Relaxed structures from a DFT study of a 4-layer stack of GaSe in AbbA BccB AbbA BccB stacking; sites lettered from the bottom, anions in capitals

They can include metastable forms, forms that only their symmetry keeps from distorting, and reference structures, such as a clean host or a free molecule. Many lattices were held, and may come from another functional.

A free-standing sheet (8 Ga and 8 Se atoms), relaxed in r2SCAN+rVV10:
16
Lattice="3.2484 -1.8754 0 3.2484 1.8754 0 0 0 43" pbc="T T F"
Se 0 0 7.017
Ga 2.166 0 8.18
Ga 2.166 0 10.612
Se 0 0 11.776
Se 2.166 0 15.09
Ga 4.331 0 16.252
Ga 4.331 0 18.685
Se 2.166 0 19.847
Se 0 0 23.152
Ga 2.166 0 24.315
Ga 2.166 0 26.747
Se 0 0 27.91
Se 2.166 0 31.225
Ga 4.331 0 32.388
Ga 4.331 0 34.82
Se 2.166 0 35.983

A free-standing sheet (8 Ga and 8 Se atoms), relaxed in rev-vdW-DF2:
16
Lattice="3.2759 -1.8914 0 3.2759 1.8914 0 0 0 43" pbc="T T F"
Se 0 0 7.046
Ga 2.184 0 8.228
Ga 2.184 0 10.679
Se 0 0 11.864
Se 2.184 0 15.076
Ga 4.368 0 16.26
Ga 4.368 0 18.711
Se 2.184 0 19.894
Se 0 0 23.104
Ga 2.184 0 24.289
Ga 2.184 0 26.74
Se 0 0 27.924
Se 2.184 0 31.137
Ga 4.368 0 32.321
Ga 4.368 0 34.772
Se 2.184 0 35.955

A free-standing sheet (8 Ga and 8 Se atoms), relaxed in optB86b-vdW:
16
Lattice="3.2677 -1.8866 0 3.2677 1.8866 0 0 0 43" pbc="T T F"
Se 0 0 7.045
Ga 2.178 0 8.23
Ga 2.178 0 10.677
Se 0 0 11.864
Se 2.178 0 15.076
Ga 4.357 0 16.262
Ga 4.357 0 18.709
Se 2.178 0 19.895
Se 0 0 23.104
Ga 2.178 0 24.291
Ga 2.178 0 26.737
Se 0 0 27.924
Se 2.178 0 31.137
Ga 4.357 0 32.323
Ga 4.357 0 34.77
Se 2.178 0 35.955

A free-standing sheet (8 Ga and 8 Se atoms), relaxed in LDA:
16
Lattice="3.2099 -1.8532 0 3.2099 1.8532 0 0 0 43" pbc="T T F"
Se 0 0 7.368
Ga 2.14 0 8.535
Ga 2.14 0 10.94
Se 0 0 12.11
Se 2.14 0 15.208
Ga 4.28 0 16.377
Ga 4.28 0 18.782
Se 2.14 0 19.951
Se 0 0 23.048
Ga 2.14 0 24.218
Ga 2.14 0 26.623
Se 0 0 27.793
Se 2.14 0 30.891
Ga 4.28 0 32.06
Ga 4.28 0 34.465
Se 2.14 0 35.632
